Relaxed structures: P-421m BaTe3(100) on R-3m Ba3Nb2O8(01-12)

4 cells of BaTe3(100) on 3 of Ba3Nb2O8(01-12), with [010] along [01-1-1]; the film is strained by +1.8% and −0.7% in the plane and −0.3% along its normal. The learned potential PET-MAD placed the film on the substrate, for up to three pairs of terminations. DFT then relaxed up to 6 Å on each side of the interface, with the rest of the substrate held and the rest of the film rigid, and the same atoms of each slab alone.

The interface (60 Ba, 24 Nb, 96 O and 72 Te atoms), relaxed in r2SCAN+rVV10:
252
Lattice="0 7.9162 0 -18.0182 0 0 0 0 56" pbc="T T F"
O -12.56 5.894 6.579
O -6.554 5.894 6.579
O -0.548 5.894 6.579
Ba -14.883 4.947 7.155
Ba -8.877 4.947 7.155
Ba -2.871 4.947 7.155
O -12.556 0.85 7.546
O -6.55 0.85 7.546
O -0.544 0.85 7.546
Nb -12.061 7.051 7.912
Nb -6.055 7.051 7.912
Nb -0.049 7.051 7.912
O -16.227 6.821 8.38
O -10.221 6.821 8.38
O -4.215 6.821 8.38
O -16.359 3.398 8.744
O -10.353 3.398 8.744
O -4.347 3.398 8.744
O -13.548 3.591 8.876
O -7.542 3.591 8.876
O -1.536 3.591 8.876
Ba -14.758 1.135 9.022
Ba -8.752 1.135 9.022
Ba -2.746 1.135 9.022
O -13.227 6.671 9.323
O -7.221 6.671 9.323
O -1.215 6.671 9.323
Nb -17.935 3.256 9.728
Nb -11.928 3.256 9.728
Nb -5.923 3.256 9.728
O -12.076 1.651 10.626
O -6.07 1.651 10.626
O -0.064 1.651 10.626
Ba -14.997 5.156 10.77
Ba -8.991 5.156 10.77
Ba -2.985 5.156 10.77
O -17.781 4.549 11.043
O -11.775 4.549 11.043
O -5.769 4.549 11.043
O -15.085 7.822 11.38
O -9.079 7.822 11.38
O -3.073 7.822 11.38
Ba -12.016 7.215 11.735
Ba -6.01 7.215 11.735
Ba -0.004 7.215 11.735
O -14.974 2.883 11.935
O -8.968 2.883 11.935
O -2.962 2.883 11.935
Nb -15.015 1.216 12.7
Nb -9.009 1.216 12.7
Nb -3.003 1.216 12.7
O -16.523 5.683 13.413
O -13.507 5.683 13.413
O -10.517 5.683 13.413
O -7.501 5.683 13.413
O -4.511 5.683 13.413
O -1.495 5.683 13.413
Ba -12.012 3.359 13.585
Ba -6.006 3.359 13.585
Ba 0 3.359 13.585
O -16.523 1.036 13.757
O -13.507 1.036 13.757
O -10.517 1.036 13.757
O -7.501 1.036 13.757
O -4.511 1.036 13.757
O -1.495 1.036 13.757
Nb -15.015 5.503 14.469
Nb -9.009 5.503 14.469
Nb -3.003 5.503 14.469
O -15.015 3.849 15.275
O -9.009 3.849 15.275
O -3.003 3.849 15.275
Ba -12.012 7.45 15.449
Ba -6.006 7.45 15.449
Ba 0 7.45 15.449
O -15.015 6.827 15.761
O -9.009 6.827 15.761
O -3.003 6.827 15.761
O -12.012 2.17 16.085
O -6.006 2.17 16.085
O 0 2.17 16.085
Ba -15.015 1.547 16.396
Ba -9.009 1.547 16.396
Ba -3.003 1.547 16.396
O -12.012 5.148 16.571
O -6.006 5.148 16.571
O 0 5.148 16.571
Nb -12.012 3.494 17.376
Nb -6.006 3.494 17.376
Nb 0 3.494 17.376
O -16.51 0.045 18.088
O -13.52 0.045 18.088
O -10.504 0.045 18.088
O -7.514 0.045 18.088
O -4.498 0.045 18.088
O -1.508 0.045 18.088
Ba -15.015 5.638 18.261
Ba -9.009 5.638 18.261
Ba -3.003 5.638 18.261
O -16.51 3.314 18.433
O -13.52 3.314 18.433
O -10.504 3.314 18.433
O -7.514 3.314 18.433
O -4.498 3.314 18.433
O -1.508 3.314 18.433
Nb -12.012 7.781 19.145
Nb -6.006 7.781 19.145
Nb 0 7.781 19.145
O -12.072 6.065 19.757
O -5.999 6.129 19.935
O -0.04 6.138 19.954
Ba -2.974 1.723 20.082
Ba -15.075 1.763 20.108
Ba -8.939 1.764 20.113
O -0.051 1.189 20.432
O -5.971 1.186 20.456
O -12.031 1.116 20.569
O -3.048 4.323 20.846
O -14.919 4.357 20.823
O -8.912 7.145 20.759
O -9.207 4.346 20.871
O -3.075 7.164 20.872
Ba -0.052 3.818 21.05
Ba -12.009 3.923 21.039
O -15.293 7.222 20.996
Ba -5.923 3.83 21.067
Nb -9.012 5.791 22.025
Nb -15.046 5.724 22.064
Nb -3 5.734 22.058
O -16.482 2.259 22.683
O -7.658 2.383 22.713
Ba -17.957 7.658 22.686
Ba -5.974 7.675 22.691
O -1.542 2.233 22.849
O -7.399 5.38 22.89
O -1.352 5.383 22.869
O -13.375 5.607 22.89
O -10.652 5.626 22.923
Ba -12.059 0.032 23.01
O -16.583 5.321 23.026
O -4.6 5.4 22.961
O -4.597 2.175 23.236
O -13.539 2.41 23.51
O -8.749 7.789 23.461
O -2.867 7.691 23.612
O -10.52 2.244 23.793
O -15.186 7.885 23.815
Nb -2.942 1.586 23.869
Nb -8.76 1.632 23.969
Nb -15.25 1.798 23.96
Ba -6.064 3.983 24.634
Ba -12.012 4.274 24.617
Ba -0.184 3.896 24.654
O -7.848 2.079 25.567
O -2.549 2.22 25.589
O -16.029 2.376 25.573
Te -14.068 6.999 26.154
Te -0.745 7.113 26.21
Te -5.435 7.243 26.236
Te -10.096 6.986 26.392
Te -3.615 5.573 27.551
Te -16.986 5.561 27.729
Te -8.12 5.513 27.765
Ba -16.443 1.401 27.859
Ba -2.982 1.408 27.915
Ba -7.644 1.358 27.965
Te -12.467 5.538 27.986
Ba -12.079 1.318 28.294
Te -5.275 3.903 29.152
Te -0.726 3.907 29.212
Te -14.311 3.84 29.385
Te -9.694 3.813 29.4
Te -14.352 7.681 30.303
Te -9.79 7.7 30.336
Te -5.314 7.74 30.268
Te -0.798 7.747 30.263
Te -16.017 1.405 31.842
Te -11.513 1.405 31.842
Te -7.008 1.405 31.842
Te -2.504 1.405 31.842
Ba -16.551 5.36 31.836
Ba -12.046 5.36 31.836
Ba -7.542 5.36 31.836
Ba -3.037 5.36 31.836
Te -14.276 2.975 33.418
Te -9.772 2.975 33.418
Te -5.267 2.975 33.418
Te -0.763 2.975 33.418
Te -14.318 6.933 34.226
Te -9.813 6.933 34.226
Te -5.309 6.933 34.226
Te -0.804 6.933 34.226
Ba -16.549 1.397 35.811
Ba -12.045 1.397 35.811
Ba -7.54 1.397 35.811
Ba -3.036 1.397 35.811
Te -17.086 5.356 35.808
Te -12.582 5.356 35.808
Te -8.077 5.356 35.808
Te -3.572 5.356 35.808
Te -14.32 3.784 37.39
Te -9.815 3.784 37.39
Te -5.311 3.784 37.39
Te -0.806 3.784 37.39
Te -14.288 7.744 38.204
Te -9.783 7.744 38.204
Te -5.279 7.744 38.204
Te -0.774 7.744 38.204
Te -16.017 1.405 39.787
Te -11.513 1.405 39.787
Te -7.008 1.405 39.787
Te -2.504 1.405 39.787
Ba -16.551 5.36 39.781
Ba -12.046 5.36 39.781
Ba -7.542 5.36 39.781
Ba -3.037 5.36 39.781
Te -14.276 2.975 41.363
Te -9.772 2.975 41.363
Te -5.267 2.975 41.363
Te -0.763 2.975 41.363
Te -14.318 6.933 42.171
Te -9.813 6.933 42.171
Te -5.309 6.933 42.171
Te -0.804 6.933 42.171
Ba -16.549 1.397 43.756
Ba -12.045 1.397 43.756
Ba -7.54 1.397 43.756
Ba -3.036 1.397 43.756
Te -17.086 5.356 43.753
Te -12.582 5.356 43.753
Te -8.077 5.356 43.753
Te -3.572 5.356 43.753
Te -14.288 3.742 45.305
Te -9.784 3.742 45.305
Te -5.279 3.742 45.305
Te -0.775 3.742 45.305
Te -14.339 7.909 46.358
Te -9.834 7.909 46.358
Te -5.33 7.909 46.358
Te -0.825 7.909 46.358
Ba -16.543 5.329 47.434
Ba -12.039 5.329 47.434
Ba -7.534 5.329 47.434
Ba -3.03 5.329 47.434
Te -15.988 1.717 47.989
Te -11.484 1.717 47.989
Te -6.979 1.717 47.989
Te -2.475 1.717 47.989
Te -14.274 3.38 49.426
Te -9.77 3.38 49.426
Te -5.265 3.38 49.426
Te -0.761 3.38 49.426

The strained slab of P-421m BaTe3(100) alone (24 Ba and 72 Te atoms), relaxed in r2SCAN+rVV10:
96
Lattice="0 7.9162 0 -18.0182 0 0 0 0 38.4" pbc="T T F"
Te -14.324 7.314 7.593
Te -9.819 7.315 7.593
Te -5.315 7.314 7.594
Te -0.811 7.313 7.594
Te -17.099 5.696 9.047
Te -12.595 5.697 9.047
Te -8.09 5.697 9.048
Te -3.585 5.697 9.048
Ba -16.558 1.388 9.556
Ba -12.053 1.388 9.557
Ba -7.549 1.388 9.557
Ba -3.045 1.388 9.557
Te -14.245 3.978 10.649
Te -9.74 3.978 10.649
Te -5.236 3.978 10.649
Te -0.731 3.978 10.649
Te -14.307 7.728 11.702
Te -9.803 7.728 11.702
Te -5.298 7.728 11.702
Te -0.794 7.728 11.702
Te -16.009 1.419 13.245
Te -11.505 1.419 13.245
Te -7 1.419 13.245
Te -2.496 1.419 13.245
Ba -16.543 5.374 13.239
Ba -12.038 5.374 13.239
Ba -7.534 5.374 13.239
Ba -3.029 5.374 13.239
Te -14.268 2.989 14.821
Te -9.764 2.989 14.821
Te -5.259 2.989 14.821
Te -0.755 2.989 14.821
Te -14.31 6.947 15.629
Te -9.805 6.947 15.629
Te -5.301 6.947 15.629
Te -0.796 6.947 15.629
Ba -16.542 1.411 17.214
Ba -12.037 1.411 17.214
Ba -7.532 1.411 17.214
Ba -3.028 1.411 17.214
Te -17.078 5.37 17.21
Te -12.574 5.37 17.21
Te -8.069 5.37 17.21
Te -3.565 5.37 17.21
Te -14.312 3.798 18.793
Te -9.808 3.798 18.793
Te -5.303 3.798 18.793
Te -0.798 3.798 18.793
Te -14.28 7.758 19.606
Te -9.776 7.758 19.606
Te -5.271 7.758 19.606
Te -0.766 7.758 19.606
Te -16.009 1.419 21.19
Te -11.505 1.419 21.19
Te -7 1.419 21.19
Te -2.496 1.419 21.19
Ba -16.543 5.374 21.184
Ba -12.038 5.374 21.184
Ba -7.534 5.374 21.184
Ba -3.029 5.374 21.184
Te -14.268 2.989 22.766
Te -9.764 2.989 22.766
Te -5.259 2.989 22.766
Te -0.755 2.989 22.766
Te -14.31 6.947 23.574
Te -9.805 6.947 23.574
Te -5.301 6.947 23.574
Te -0.796 6.947 23.574
Ba -16.542 1.411 25.159
Ba -12.037 1.411 25.159
Ba -7.532 1.411 25.159
Ba -3.028 1.411 25.159
Te -17.078 5.37 25.155
Te -12.574 5.37 25.155
Te -8.069 5.37 25.155
Te -3.565 5.37 25.155
Te -14.281 3.756 26.707
Te -9.776 3.756 26.707
Te -5.271 3.756 26.707
Te -0.767 3.756 26.707
Te -14.331 0.007 27.761
Te -9.826 0.007 27.761
Te -5.322 0.007 27.761
Te -0.817 0.007 27.761
Ba -16.535 5.343 28.836
Ba -12.031 5.343 28.836
Ba -7.526 5.343 28.836
Ba -3.022 5.343 28.836
Te -15.98 1.731 29.392
Te -11.476 1.731 29.392
Te -6.971 1.731 29.392
Te -2.467 1.731 29.392
Te -14.267 3.394 30.828
Te -9.762 3.394 30.828
Te -5.258 3.394 30.828
Te -0.753 3.394 30.828
